Relaxed surfaces of HfTe2 (P-3m1)

Miller indices refer to the conventional cell with roughly a = 4.0 Å, c = 6.8 Å. A slab's termination, or an adsorbate's site, needn't be the most stable one. Unless it was free, the lattice is the bulk crystal's, which may come from another functional.

A (0001) slab (2 Hf and 4 Te atoms), relaxed in r2SCAN+D4:
6
Lattice="3.9918 0 0 -1.9959 3.457 0 0 0 25.3208" pbc="T T F"
Te 1.996 1.152 7.49
Hf 0 0 9.232
Te 0 2.305 10.97
Te 1.996 1.152 14.351
Hf 0 0 16.089
Te 0 2.305 17.83
